Relaxed surfaces of ScPdBi (F-43m)

Miller indices refer to the conventional cell with roughly a = 6.5 Å. A slab's termination, or an adsorbate's site, needn't be the most stable one. Unless it was free, the lattice is the bulk crystal's, which may come from another functional.

A (100) slab with Bi4Sc2 beyond the crystal's formula (10 Bi, 6 Pd and 8 Sc atoms), relaxed in r2SCAN+rVV10:
24
Lattice="6.4423 0 0 0 6.4423 0 0 0 31.0058" pbc="T T F"
Bi 4.698 1.611 8.807
Bi 0.061 3.417 10.601
Bi 2.891 6.247 10.601
Sc 6.281 0.027 10.763
Sc 3.114 3.194 10.763
Pd 1.476 1.611 12.287
Pd 4.698 4.832 12.287
Sc 3.088 0.001 13.864
Bi 6.303 0.005 13.914
Bi 3.092 3.216 13.914
Sc 6.307 3.22 13.864
Pd 4.698 1.611 15.508
Pd 1.476 4.832 15.498
Sc 3.086 3.222 17.142
Bi 6.313 3.226 17.092
Bi 3.082 6.437 17.092
Sc 6.309 6.441 17.142
Pd 1.476 1.611 18.719
Pd 4.698 4.832 18.719
Sc 6.335 3.248 20.243
Sc 3.06 6.415 20.243
Bi 6.113 0.196 20.405
Bi 3.283 3.026 20.405
Bi 1.476 4.832 22.199

A (100) slab with BiSc beyond the crystal's formula (5 Bi, 4 Pd and 5 Sc atoms), relaxed in r2SCAN+rVV10:
14
Lattice="4.5554 0 0 0 4.5554 0 0 0 27.7847" pbc="T T F"
Bi 2.278 2.278 7.311
Sc 0 0 7.591
Pd 0 2.278 9.092
Sc 2.278 2.278 10.636
Bi 0 0 10.7
Pd 2.278 0 12.279
Sc 0 0 13.892
Bi 2.278 2.278 13.892
Pd 0 2.278 15.506
Bi 0 0 17.085
Sc 2.278 2.278 17.149
Pd 2.278 0 18.693
Sc 0 0 20.194
Bi 2.278 2.278 20.473

A (100) slab with Bi4Pd beyond the crystal's formula (7 Bi, 4 Pd and 3 Sc atoms), relaxed in r2SCAN+rVV10:
14
Lattice="4.5554 0 0 0 4.5554 0 0 0 34.227" pbc="T T F"
Bi 0 0 10.442
Bi 2.278 2.278 10.484
Pd 0 2.278 12.287
Sc 2.278 2.278 13.827
Bi 0 0 13.905
Pd 2.278 0 15.482
Sc 0 0 17.113
Bi 2.278 2.278 17.113
Pd 0 2.278 18.745
Bi 0 0 20.322
Sc 2.278 2.278 20.4
Pd 2.278 0 21.94
Bi 2.278 2.278 23.743
Bi 0 0 23.785

A (100) slab (8 Bi, 8 Pd and 8 Sc atoms), relaxed in r2SCAN+rVV10:
24
Lattice="6.4423 0 0 0 6.4423 0 0 0 27.7847" pbc="T T F"
Pd 1.611 4.832 7.833
Bi 3.38 0.159 8.901
Bi 6.284 3.063 8.901
Sc 3.162 3.28 9.204
Sc 0.059 6.384 9.204
Pd 1.611 1.611 10.696
Pd 4.832 4.832 10.696
Sc 0.003 3.224 12.235
Sc 3.218 6.44 12.235
Bi 3.22 3.222 12.315
Bi 0.001 6.441 12.315
Pd 4.832 1.611 13.892
Pd 1.611 4.832 13.892
Bi 0.001 3.222 15.469
Sc 3.218 3.224 15.549
Sc 0.003 6.44 15.549
Bi 3.22 6.441 15.469
Pd 1.611 1.611 17.088
Pd 4.832 4.832 17.088
Sc 0.059 3.28 18.581
Sc 3.162 6.384 18.581
Bi 6.284 0.159 18.883
Bi 3.38 3.063 18.883
Pd 1.611 4.832 19.952

A (100) slab with Bi8Pd6 beyond the crystal's formula (12 Bi, 10 Pd and 4 Sc atoms), relaxed in r2SCAN+rVV10:
26
Lattice="6.4423 0 0 0 6.4423 0 0 0 31.0058" pbc="T T F"
Bi 0.642 0.989 8.863
Bi 3.114 2.54 9.842
Bi 3.189 5.812 10.369
Bi 6.406 3.352 10.63
Pd 0.523 6.003 11.081
Pd 4.778 1.239 11.676
Pd 1.769 1.685 12.18
Pd 4.852 4.908 12.464
Sc 3.299 0.039 13.849
Bi 0.148 0.083 13.906
Sc 0.059 3.238 13.857
Bi 3.269 3.234 13.877
Pd 4.883 1.633 15.505
Pd 1.682 4.833 15.501
Sc 3.281 3.22 17.145
Bi 0.007 3.312 17.106
Bi 3.292 6.431 17.122
Sc 0.037 0.017 17.159
Pd 1.614 1.56 18.543
Pd 4.844 4.932 18.824
Pd 5.279 1.487 19.324
Pd 0.516 3.671 19.933
Bi 3.172 3.126 20.368
Bi 0.707 6.34 20.637
Bi 3.979 6.269 21.164
Bi 5.524 3.795 22.149
